Relaxed point defects in BeSiP2 (Cmmm)

Each is one defect in a periodic cell, named by the atoms that it adds and removes. Nearby atoms may have rearranged, and its site needn't be the most stable one. Unless it was free, the lattice is the bulk crystal's, which may come from another functional.

One interstitial H atom (Be4HP8Si4), relaxed in r2SCAN with the lattice free:
17
Lattice="-4.2322 -4.4237 -3.7156 -4.3383 4.5251 -3.7156 4.2322 4.4237 -3.7156" pbc="T T T"
Be -1.638 0.369 -7.416
P -4.381 2.806 -7.416
Be -2.808 4.357 -7.416
H -1.375 7.446 -7.416
Si -4.197 -1.558 -5.588
P -5.954 -0.108 -5.572
Si -4.34 1.457 -5.634
P 1.649 4.454 -5.572
P -2.583 0.031 -5.545
Si 0.035 2.866 -5.529
P -1.722 4.316 -5.545
Si -0.108 5.881 -5.482
P -4.133 -2.836 -3.7
Be -1.445 0.006 -3.7
P 0.118 1.547 -3.7
P -4.223 2.655 -3.7
Be -2.86 4.404 -3.7
